Relaxed surfaces of Tm5Rh4Ge10 (P4/mbm)

Miller indices refer to the conventional cell with roughly a = 12.9 Å, c = 4.2 Å. A slab's termination, or an adsorbate's site, needn't be the most stable one. Unless it was free, the lattice is the bulk crystal's, which may come from another functional.

A (221) slab (60 Ge, 24 Rh and 30 Tm atoms), relaxed in r2SCAN with the first 46 atoms held:
114
Lattice="15.4292 0 0 4.6513 14.7114 0 0 0 24.2995" pbc="T T F"
Ge 5.914 2.618 10.443
Ge 4.173 4.884 10.382
Tm 2.352 7.375 10.385
Ge 15.955 9.862 10.382
Ge 14.32 12.206 10.443
Tm 13.159 3.988 10.843
Ge 16.327 4.765 10.753
Ge 14.854 6.776 10.753
Ge 11.498 1.261 10.992
Tm 3.063 2.244 10.992
Ge 10.058 3.227 10.992
Tm 13.104 9.6 10.992
Tm 8.397 0.5 11.141
Ge 11.353 12.424 11.23
Ge 9.88 14.435 11.23
Ge 15.641 1.87 11.541
Ge 11.887 6.994 11.541
Ge 10.252 9.338 11.602
Tm 8.426 11.825 11.599
Ge 6.605 14.316 11.602
Ge 8.613 6.745 11.84
Ge 6.109 10.128 11.821
Ge 19.067 13.535 11.84
Rh 13.522 1.14 12.442
Rh 2.838 5.089 12.385
Rh 10.552 5.194 12.442
Rh 15.748 8.527 12.385
Tm 7.741 3.951 12.543
Tm 5.444 7.086 12.543
Tm 18.438 10.41 12.543
Tm 16.141 13.546 12.543
Rh 5.708 1.645 12.645
Rh 13.329 12.302 12.645
Rh 8.133 8.969 12.702
Rh 5.615 12.407 12.702
Ge 4.814 3.961 13.247
Ge 15.269 10.752 13.247
Ge 2.343 7.369 13.266
Ge 3.589 0.914 13.546
Ge 1.847 3.18 13.485
Tm 15.455 5.671 13.488
Ge 13.629 8.158 13.485
Ge 11.994 10.502 13.546
Tm 10.833 2.285 13.946
Ge 14.002 3.061 13.856
Ge 12.529 5.072 13.856
Ge 3.226 6.29 7.757
Ge 17.01 8.535 7.757
Ge 13.714 2.931 8.016
Ge 12.318 4.836 8.016
Tm 5.433 4.035 8.098
Tm 15.375 5.612 8.1
Tm 15.526 11.32 8.098
Ge 7.382 1.366 8.262
Ge 13.568 13.983 8.262
Ge 4.559 1.328 8.405
Tm 10.664 2.161 8.388
Ge 2.453 3.914 8.387
Ge 14.512 8.515 8.387
Ge 12.681 11.302 8.405
Tm 10.646 13.451 8.479
Ge 8.297 11.731 8.835
Ge 1.223 0.46 9.068
Ge 10.848 8.383 9.068
Rh 15.855 2.856 9.305
Rh 12.892 6.901 9.305
Tm 13.803 0.548 9.435
Tm 10.073 5.64 9.435
Rh 5.17 6.79 9.353
Rh 18.073 10.238 9.353
Rh 8.054 3.348 9.515
Rh 15.66 14.026 9.515
Rh 10.556 10.745 9.566
Rh 8.039 14.181 9.566
Tm 7.815 8.827 9.723
Ge 4.828 9.189 9.677
Tm 5.383 12.146 9.723
Ge 7.252 5.743 9.846
Ge 17.703 12.539 9.846
Tm 0.694 0.597 14.001
Tm 10.818 7.837 14.001
Tm 10.611 13.426 13.981
Ge 7.718 1.477 14.098
Ge 13.775 14.27 14.098
Ge 9.004 10.697 14.415
Ge 7.525 12.716 14.415
Tm 5.973 10.028 14.666
Ge 13.171 0.722 14.947
Ge 10.048 4.985 14.947
Ge 8.03 7.906 15.008
Ge 4.571 12.629 15.008
Ge 6.26 5.024 15.095
Ge 16.718 11.811 15.095
Rh 8.161 3.545 15.254
Rh 5.734 7.317 15.297
Rh 18.746 10.617 15.297
Rh 15.881 14.068 15.254
Tm 3.049 5.336 15.357
Tm 16.048 8.654 15.357
Rh 15.896 3.414 15.496
Rh 13.436 6.772 15.496
Ge 3.502 8.218 15.476
Tm 5.42 2.268 15.578
Tm 13.837 11.84 15.578
Rh 3.175 0.077 15.7
Rh 11.071 10.36 15.7
Ge 2.613 2.422 16.103
Ge 13.138 9.117 16.103
Ge 15.635 5.803 16.285
Tm 13.273 4.072 16.5
Ge 14.889 1.456 16.667
Ge 11.265 6.401 16.667
Ge 9.813 8.487 16.73
Ge 5.661 14.154 16.73

A (221) slab (60 Ge, 24 Rh and 30 Tm atoms), relaxed in r2SCAN with the first 58 atoms held:
114
Lattice="15.4292 0 0 4.6513 14.7114 0 0 0 24.2995" pbc="T T F"
Ge 9.813 8.487 6.319
Ge 5.661 14.154 6.319
Ge 14.889 1.456 6.383
Ge 11.265 6.401 6.383
Tm 13.273 4.072 6.549
Ge 15.635 5.803 6.764
Ge 2.613 2.422 6.946
Ge 13.138 9.117 6.946
Rh 3.175 0.077 7.349
Rh 11.071 10.36 7.349
Tm 5.42 2.268 7.471
Tm 13.837 11.84 7.471
Rh 15.896 3.414 7.553
Rh 13.436 6.772 7.553
Ge 3.502 8.218 7.573
Tm 3.049 5.336 7.692
Tm 16.048 8.654 7.692
Rh 8.161 3.545 7.795
Rh 5.734 7.317 7.752
Rh 18.746 10.617 7.752
Rh 15.881 14.068 7.795
Ge 6.26 5.024 7.954
Ge 8.03 7.906 8.042
Ge 16.718 11.811 7.954
Ge 4.571 12.629 8.042
Ge 13.171 0.722 8.103
Ge 10.048 4.985 8.103
Tm 5.973 10.028 8.383
Ge 9.004 10.697 8.635
Ge 7.525 12.716 8.635
Tm 0.694 0.597 9.048
Ge 7.718 1.477 8.951
Tm 10.818 7.837 9.048
Ge 13.775 14.27 8.951
Tm 10.833 2.285 9.104
Tm 10.611 13.426 9.069
Ge 14.002 3.061 9.193
Ge 12.529 5.072 9.193
Ge 3.589 0.914 9.503
Ge 11.994 10.502 9.503
Ge 1.847 3.18 9.565
Tm 15.455 5.671 9.561
Ge 13.629 8.158 9.565
Ge 4.814 3.961 9.803
Ge 2.343 7.369 9.784
Ge 15.269 10.752 9.803
Rh 8.133 8.969 10.347
Rh 5.615 12.407 10.347
Rh 5.708 1.645 10.405
Rh 13.329 12.302 10.405
Tm 7.741 3.951 10.506
Tm 5.444 7.086 10.506
Tm 18.438 10.41 10.506
Tm 16.141 13.546 10.506
Rh 13.522 1.14 10.607
Rh 10.552 5.194 10.607
Rh 2.838 5.089 10.665
Rh 15.748 8.527 10.665
Ge 8.54 6.682 11.166
Ge 5.973 10.028 11.232
Ge 18.986 13.484 11.166
Tm 8.379 11.79 11.358
Ge 10.233 9.341 11.494
Ge 6.603 14.297 11.494
Ge 15.63 1.755 11.632
Ge 11.774 7.018 11.632
Tm 8.393 0.497 11.84
Ge 11.349 12.429 11.875
Ge 9.883 14.429 11.875
Ge 11.499 1.255 11.999
Ge 10.052 3.23 11.999
Tm 13.143 3.977 12.043
Tm 3.081 2.249 12.125
Tm 13.113 9.616 12.125
Ge 16.338 4.756 12.253
Ge 14.849 6.788 12.253
Ge 5.971 2.518 12.63
Ge 4.146 4.938 12.649
Tm 2.431 7.433 12.643
Ge 15.999 9.82 12.649
Ge 14.241 12.29 12.63
Ge 7.237 5.733 13.193
Ge 17.688 12.528 13.193
Tm 7.812 8.808 13.308
Tm 5.364 12.149 13.308
Rh 8.08 3.352 13.529
Ge 4.867 9.218 13.512
Rh 10.551 10.745 13.511
Rh 15.672 14.049 13.529
Rh 8.037 14.177 13.511
Tm 13.773 0.52 13.627
Tm 10.037 5.62 13.627
Rh 5.172 6.803 13.717
Rh 18.086 10.237 13.717
Rh 15.874 2.883 13.765
Rh 12.924 6.911 13.765
Ge 1.191 0.438 14.005
Ge 10.817 8.36 14.005
Ge 8.305 11.737 14.159
Tm 10.656 2.155 14.62
Tm 10.651 13.455 14.605
Ge 4.547 1.315 14.686
Ge 2.458 3.922 14.68
Ge 14.52 8.517 14.68
Ge 12.665 11.294 14.686
Ge 7.393 1.368 14.779
Ge 13.574 13.992 14.779
Tm 5.423 4.031 14.914
Tm 15.368 5.607 14.911
Tm 15.519 11.311 14.914
Ge 13.707 2.935 14.974
Ge 12.32 4.829 14.974
Ge 3.22 6.299 15.288
Ge 17.017 8.527 15.288

A (221) slab with H added as an adsorbate (60 Ge, 1 H, 24 Rh and 30 Tm atoms), relaxed in r2SCAN with the first 56 atoms held:
115
Lattice="15.4292 0 0 4.6513 14.7114 0 0 0 24.2995" pbc="T T F"
Ge 3.226 6.29 6.507
Ge 17.01 8.535 6.507
Ge 13.714 2.931 6.766
Tm 5.433 4.035 6.848
Ge 12.318 4.836 6.766
Tm 15.526 11.32 6.848
Tm 15.375 5.612 6.85
Ge 7.382 1.366 7.012
Ge 13.568 13.983 7.012
Tm 10.664 2.161 7.138
Ge 2.453 3.914 7.137
Ge 14.512 8.515 7.137
Ge 4.559 1.328 7.155
Ge 12.681 11.302 7.155
Tm 10.646 13.451 7.229
Ge 8.297 11.731 7.585
Ge 1.223 0.46 7.818
Ge 10.848 8.383 7.818
Rh 15.855 2.856 8.055
Rh 5.17 6.79 8.103
Rh 12.892 6.901 8.055
Rh 18.073 10.238 8.103
Tm 13.803 0.548 8.185
Tm 10.073 5.64 8.185
Rh 8.054 3.348 8.265
Rh 10.556 10.745 8.316
Rh 15.66 14.026 8.265
Rh 8.039 14.181 8.316
Ge 4.828 9.189 8.427
Tm 7.815 8.827 8.473
Tm 5.383 12.146 8.473
Ge 7.252 5.743 8.596
Ge 17.703 12.539 8.596
Ge 4.173 4.884 9.132
Tm 2.352 7.375 9.135
Ge 15.955 9.862 9.132
Ge 5.914 2.618 9.193
Ge 14.32 12.206 9.193
Ge 16.327 4.765 9.503
Ge 14.854 6.776 9.503
Tm 13.159 3.988 9.593
Ge 11.498 1.261 9.742
Tm 3.063 2.244 9.742
Ge 10.058 3.227 9.742
Tm 13.104 9.6 9.742
Tm 8.397 0.5 9.891
Ge 11.353 12.424 9.98
Ge 9.88 14.435 9.98
Ge 15.641 1.87 10.291
Ge 11.887 6.994 10.291
Tm 8.426 11.825 10.349
Ge 10.252 9.338 10.352
Ge 6.605 14.316 10.352
Ge 8.613 6.745 10.59
Ge 6.109 10.128 10.571
Ge 19.067 13.535 10.59
Rh 2.843 5.087 11.109
Rh 15.751 8.525 11.106
Rh 13.526 1.138 11.189
Rh 10.564 5.195 11.186
Tm 18.432 10.444 11.257
Tm 16.181 13.557 11.324
Rh 5.711 1.662 11.388
Tm 7.8 4.029 11.352
Tm 5.485 7.096 11.382
Rh 13.338 12.308 11.395
Rh 8.142 8.953 11.53
Rh 5.603 12.422 11.521
Ge 4.889 4.03 12.01
Ge 2.488 7.473 11.974
Ge 15.392 10.798 12.024
Tm 15.513 5.727 12.157
Ge 3.593 0.929 12.272
Ge 1.94 3.203 12.288
Ge 13.673 8.266 12.299
Ge 11.995 10.509 12.285
Tm 10.847 2.174 12.509
Ge 14.016 3.043 12.607
Ge 12.58 5.069 12.561
Tm 0.752 0.609 12.76
Ge 7.76 1.528 12.768
Tm 10.828 7.818 12.755
Tm 10.567 13.52 12.818
Ge 13.759 14.273 12.847
Ge 7.533 12.74 13.131
Ge 9.025 10.727 13.167
Tm 5.933 10.155 13.452
Ge 13.373 0.329 13.595
Ge 10.159 4.829 13.689
Ge 4.316 12.796 13.704
Ge 8.008 7.957 13.806
Rh 8.156 3.547 14.043
Ge 6.247 5.019 13.961
Rh 18.745 10.597 14.012
Ge 16.758 11.874 14.008
Rh 15.849 14.116 14.025
Tm 3.071 5.353 14.099
Rh 5.754 7.324 14.119
Tm 16.081 8.659 14.099
Rh 15.911 3.412 14.222
Rh 13.443 6.767 14.232
Tm 5.45 2.21 14.317
Ge 3.522 8.217 14.277
Tm 13.859 11.819 14.295
Rh 11.078 10.329 14.447
Rh 3.302 0.045 14.467
H 9.769 14.691 14.662
Ge 2.637 2.42 14.865
Ge 13.153 9.106 14.88
Ge 15.642 5.793 14.978
Tm 13.281 4.11 15.252
Ge 14.854 1.487 15.382
Ge 11.267 6.364 15.4
Ge 9.837 8.447 15.493
Ge 5.798 14.282 15.467

A (221) slab with H added as an adsorbate (60 Ge, 1 H, 24 Rh and 30 Tm atoms), relaxed in r2SCAN with the first 58 atoms held:
115
Lattice="15.4292 0 0 4.6513 14.7114 0 0 0 24.2995" pbc="T T F"
Ge 9.813 8.487 6.319
Ge 5.661 14.154 6.319
Ge 14.889 1.456 6.383
Ge 11.265 6.401 6.383
Tm 13.273 4.072 6.549
Ge 15.635 5.803 6.764
Ge 2.613 2.422 6.946
Ge 13.138 9.117 6.946
Rh 3.175 0.077 7.349
Rh 11.071 10.36 7.349
Tm 5.42 2.268 7.471
Tm 13.837 11.84 7.471
Rh 15.896 3.414 7.553
Rh 13.436 6.772 7.553
Ge 3.502 8.218 7.573
Tm 3.049 5.336 7.692
Tm 16.048 8.654 7.692
Rh 8.161 3.545 7.795
Rh 5.734 7.317 7.752
Rh 18.746 10.617 7.752
Rh 15.881 14.068 7.795
Ge 6.26 5.024 7.954
Ge 8.03 7.906 8.042
Ge 16.718 11.811 7.954
Ge 4.571 12.629 8.042
Ge 13.171 0.722 8.103
Ge 10.048 4.985 8.103
Tm 5.973 10.028 8.383
Ge 9.004 10.697 8.635
Ge 7.525 12.716 8.635
Tm 0.694 0.597 9.048
Ge 7.718 1.477 8.951
Tm 10.818 7.837 9.048
Ge 13.775 14.27 8.951
Tm 10.833 2.285 9.104
Tm 10.611 13.426 9.069
Ge 14.002 3.061 9.193
Ge 12.529 5.072 9.193
Ge 3.589 0.914 9.503
Ge 11.994 10.502 9.503
Ge 1.847 3.18 9.565
Tm 15.455 5.671 9.561
Ge 13.629 8.158 9.565
Ge 4.814 3.961 9.803
Ge 2.343 7.369 9.784
Ge 15.269 10.752 9.803
Rh 8.133 8.969 10.347
Rh 5.615 12.407 10.347
Rh 5.708 1.645 10.405
Rh 13.329 12.302 10.405
Tm 7.741 3.951 10.506
Tm 5.444 7.086 10.506
Tm 18.438 10.41 10.506
Tm 16.141 13.546 10.506
Rh 13.522 1.14 10.607
Rh 10.552 5.194 10.607
Rh 2.838 5.089 10.665
Rh 15.748 8.527 10.665
Ge 8.567 6.687 11.163
Ge 5.978 10.032 11.233
Ge 18.984 13.484 11.164
Tm 8.379 11.795 11.36
Ge 10.232 9.342 11.488
Ge 6.595 14.302 11.497
Ge 15.634 1.787 11.617
Ge 11.769 7.015 11.636
Tm 8.405 0.495 11.839
Ge 11.337 12.421 11.861
Ge 9.897 14.431 11.875
Ge 11.511 1.251 12.02
Ge 10.032 3.209 11.974
Tm 3.108 2.25 12.133
Tm 13.107 3.971 12.054
Tm 13.109 9.61 12.12
Ge 16.34 4.754 12.251
Ge 14.854 6.789 12.255
Ge 6.017 2.558 12.62
Tm 2.426 7.442 12.644
Ge 15.996 9.841 12.637
Ge 14.251 12.274 12.625
Ge 4.141 4.95 12.652
Ge 7.236 5.78 13.169
Ge 17.69 12.539 13.199
Tm 7.816 8.819 13.317
Tm 5.371 12.156 13.31
Ge 4.862 9.226 13.503
Rh 10.548 10.734 13.505
Rh 15.661 14.042 13.531
Rh 8.048 14.184 13.508
Tm 13.788 0.53 13.622
Rh 8.082 3.386 13.685
Tm 10.038 5.605 13.653
Rh 5.169 6.816 13.719
Rh 18.083 10.247 13.714
Rh 15.897 2.882 13.765
Rh 12.925 6.92 13.763
Ge 1.205 0.438 14.003
Ge 10.808 8.353 14.003
Ge 8.295 11.73 14.158
Tm 10.708 2.219 14.627
Tm 10.649 13.424 14.602
Ge 4.602 1.307 14.658
Ge 7.342 1.277 14.707
Ge 2.468 3.933 14.688
Ge 14.526 8.523 14.67
Ge 12.669 11.279 14.679
Ge 13.593 13.992 14.817
H 9.19 3.902 14.878
Tm 5.424 4.065 14.92
Tm 15.38 5.615 14.909
Tm 15.519 11.312 14.916
Ge 13.73 2.932 14.989
Ge 12.361 4.84 14.961
Ge 3.22 6.318 15.29
Ge 17.019 8.541 15.292
